Relaxed structures: Ti2ZnAl3

Films of Ti2ZnAl3 with (100) faces were cut to different thicknesses. Each has the bulk's composition, and bare surfaces. Indices refer to the conventional cell of the ordered crystal (Cmmm). The in-plane lattice was held at the bulk's, and all atoms relaxed.

Ti2ZnAl3 (Cmmm), relaxed in PBEsol:
{"group": "Cmmm", "cell": {"a": 3.842, "b": 12.011, "c": 3.972}, "sites": [["Al", "2a", 0, 0, 0], ["Al", "4j", 0, 0.1703, 0.5], ["Ti", "4i", 0, 0.3399, 0], ["Zn", "2c", 0, 0.5, 0.5]]}

The (100) surface of Ti2ZnAl3 (Cmmm), 3.8 Å film, relaxed in r2SCAN:
12
Lattice="12.0434 0 0 0 3.9929 0 0 0 14.9211" pbc="T T F"
Ti 2.039 0 6.465
Ti 10.004 0 6.465
Zn 0 1.996 6.542
Al 6.022 0 6.605
Al 3.992 1.996 6.553
Al 8.052 1.996 6.553
Al 0 0 8.316
Al 2.03 1.996 8.368
Zn 6.022 1.996 8.379
Al 10.013 1.996 8.368
Ti 3.982 0 8.456
Ti 8.061 0 8.456

The (100) surface of Ti2ZnAl3 (Cmmm), 3.8 Å film, relaxed in PBEsol:
12
Lattice="12.0115 0 0 0 3.9715 0 0 0 14.9211" pbc="T T F"
Ti 2.016 0 6.513
Al 6.006 0 6.546
Ti 9.995 0 6.513
Al 3.98 1.986 6.538
Al 8.031 1.986 6.538
Zn 0 1.986 6.576
Zn 6.006 1.986 8.345
Al 0 0 8.375
Ti 3.989 0 8.408
Ti 8.022 0 8.408
Al 2.026 1.986 8.384
Al 9.986 1.986 8.384

The (100) surface of Ti2ZnAl3 (Cmmm), 5.8 Å film, relaxed in r2SCAN:
18
Lattice="12.0434 0 0 0 3.9929 0 0 0 16.8422" pbc="T T F"
Al 6.022 0 6.438
Al 4.019 1.996 6.472
Al 8.024 1.996 6.472
Ti 2.04 0 6.588
Ti 10.004 0 6.588
Zn 0 1.996 6.598
Al 0 0 8.421
Ti 4.126 0 8.421
Ti 7.917 0 8.421
Al 2.112 1.996 8.421
Zn 6.022 1.996 8.421
Al 9.932 1.996 8.421
Zn 0 1.996 10.245
Ti 2.04 0 10.254
Ti 10.004 0 10.254
Al 6.022 0 10.404
Al 4.019 1.996 10.371
Al 8.024 1.996 10.371

The (100) surface of Ti2ZnAl3 (Cmmm), 5.8 Å film, relaxed in PBEsol:
18
Lattice="12.0115 0 0 0 3.9715 0 0 0 16.8422" pbc="T T F"
Al 6.006 0 6.45
Al 3.998 1.986 6.475
Al 8.013 1.986 6.475
Ti 2.028 0 6.606
Ti 9.983 0 6.606
Zn 0 1.986 6.584
Al 0 0 8.421
Ti 4.11 0 8.421
Ti 7.901 0 8.421
Al 2.094 1.986 8.421
Zn 6.006 1.986 8.421
Al 9.917 1.986 8.421
Ti 2.028 0 10.236
Ti 9.983 0 10.236
Zn 0 1.986 10.258
Al 6.006 0 10.392
Al 3.998 1.986 10.367
Al 8.013 1.986 10.367

The (100) surface of Ti2ZnAl3 (Cmmm), 7.7 Å film, relaxed in r2SCAN:
24
Lattice="12.0434 0 0 0 3.9929 0 0 0 18.7633" pbc="T T F"
Ti 2.085 0 6.535
Al 6.022 0 6.491
Ti 9.958 0 6.535
Zn 0 1.996 6.476
Al 4.047 1.996 6.51
Al 7.997 1.996 6.51
Al 0 0 8.32
Al 2.083 1.996 8.359
Zn 6.022 1.996 8.444
Al 9.96 1.996 8.359
Ti 4.116 0 8.486
Ti 7.927 0 8.486
Ti 1.905 0 10.277
Ti 10.138 0 10.277
Zn 0 1.996 10.319
Al 6.022 0 10.444
Al 3.938 1.996 10.404
Al 8.105 1.996 10.404
Ti 3.937 0 12.228
Ti 8.107 0 12.228
Al 0 0 12.272
Al 1.975 1.996 12.253
Zn 6.022 1.996 12.287
Al 10.068 1.996 12.253

The (100) surface of Ti2ZnAl3 (Cmmm), 7.7 Å film, relaxed in PBEsol:
24
Lattice="12.0115 0 0 0 3.9715 0 0 0 18.7633" pbc="T T F"
Al 6.006 0 6.495
Zn 0 1.986 6.489
Al 4.022 1.986 6.511
Al 7.99 1.986 6.511
Ti 2.069 0 6.563
Ti 9.942 0 6.563
Al 0 0 8.339
Al 2.071 1.986 8.372
Zn 6.006 1.986 8.436
Al 9.941 1.986 8.372
Ti 4.101 0 8.484
Ti 7.911 0 8.484
Ti 1.905 0 10.279
Ti 10.107 0 10.279
Zn 0 1.986 10.327
Al 6.006 0 10.424
Al 3.935 1.986 10.391
Al 8.077 1.986 10.391
Ti 3.937 0 12.201
Ti 8.075 0 12.201
Al 0 0 12.268
Al 1.984 1.986 12.252
Zn 6.006 1.986 12.275
Al 10.027 1.986 12.252
